Relaxed surfaces of LaHgGa (P-6m2)

Miller indices refer to the conventional cell with roughly a = 4.7 Å, c = 4.0 Å. A slab's termination, or an adsorbate's site, needn't be the most stable one. Unless it was free, the lattice is the bulk crystal's, which may come from another functional.

A (10-11) slab (6 Ga, 6 Hg and 6 La atoms), relaxed in r2SCAN with the first 6 atoms held:
18
Lattice="4.6867 0 0 2.3434 5.6958 0 0 0 30.827" pbc="T T F"
Hg 4.687 0.349 13.515
La 2.343 2.715 13.99
Ga 4.687 5.081 14.464
Hg 4.687 3.152 16.363
La 2.343 5.518 16.837
Ga 2.343 2.188 17.312
Hg 2.343 0.86 8.1
La 4.687 3.024 8.216
Ga 2.343 5.455 9.064
Hg 2.343 3.078 10.578
Ga 4.687 1.847 11.203
La 4.687 5.351 11.267
Hg 2.343 0.469 19.348
La 4.687 2.893 19.562
Ga 2.343 5.317 20.474
Hg 2.343 2.866 21.923
Ga 4.687 1.628 22.602
La 4.687 5.319 22.616

A (11-22) slab (10 Ga, 10 Hg and 10 La atoms), relaxed in r2SCAN with the first 12 atoms held:
30
Lattice="6.159 0 0 0 8.1177 0 0 0 29.3235" pbc="T T F"
La 2.593 0 12.381
Hg 5.672 1.353 12.381
Ga 5.672 6.765 12.381
Ga 3.889 2.706 13.902
La 0.809 4.059 13.902
Hg 3.889 5.412 13.902
La 5.185 0 15.422
Hg 2.106 1.353 15.422
Ga 2.106 6.765 15.422
Ga 0.323 2.706 16.942
La 3.402 4.059 16.942
Hg 0.323 5.412 16.942
La 2.008 3.979 7.941
Hg 5.269 5.333 8.118
Ga 5.393 2.648 8.223
La 0.108 8.079 9.247
Hg 3.281 1.306 9.397
Ga 3.376 6.731 9.602
Ga 1.067 2.684 10.579
Hg 1.274 5.409 10.827
La 4.275 4.041 10.992
La 1.72 8.1 18.332
Hg 4.721 1.351 18.496
Ga 4.927 6.743 18.744
Ga 2.618 2.672 19.721
Hg 2.714 5.364 19.927
La 5.886 4.02 20.077
Ga 0.602 6.707 21.1
Hg 0.726 1.274 21.206
La 3.987 8.038 21.383

A (10-12) slab (9 Ga, 9 Hg and 9 La atoms), relaxed in r2SCAN with the first 11 atoms held:
27
Lattice="4.6867 0 0 0 9.0479 0 0 0 31.1758" pbc="T T F"
La 0 3.53 12.6
Hg 0 6.84 13.198
Ga 2.343 5.626 13.795
La 2.343 8.936 14.393
Hg 2.343 3.198 14.99
Ga 0 1.984 15.588
La 0 5.295 16.185
Hg 0 8.605 16.783
Ga 2.343 7.391 17.38
La 2.343 1.653 17.978
Hg 2.343 4.963 18.576
Hg 2.343 9.024 8.123
Ga 0 7.86 8.937
La 0 1.908 8.972
Hg 0 5.195 9.68
Ga 2.343 3.916 10.427
La 2.343 7.056 10.823
Hg 2.343 1.416 11.433
Ga 0 0.063 11.623
Ga 0 3.982 19.605
La 0 7.222 19.659
Hg 0 1.333 20.257
Ga 2.343 0.349 21.397
La 2.343 3.456 21.732
Hg 2.343 6.674 21.988
Ga 0 5.312 22.298
La 0 8.567 23.13

A (0001) slab (4 Ga, 4 Hg and 4 La atoms), relaxed in r2SCAN with the first 6 atoms held:
12
Lattice="4.6867 0 0 -2.3434 4.0588 0 0 0 29.6261" pbc="T T F"
La 0 0 11.816
Ga 2.343 1.353 13.814
Hg 0 2.706 13.814
La 0 0 15.812
Ga 2.343 1.353 17.81
Hg 0 2.706 17.81
La 0 0 7.946
Hg 0 2.706 9.37
Ga 2.343 1.353 10.159
La 0 0 19.835
Ga 2.343 1.353 21.419
Hg 0 2.706 21.63
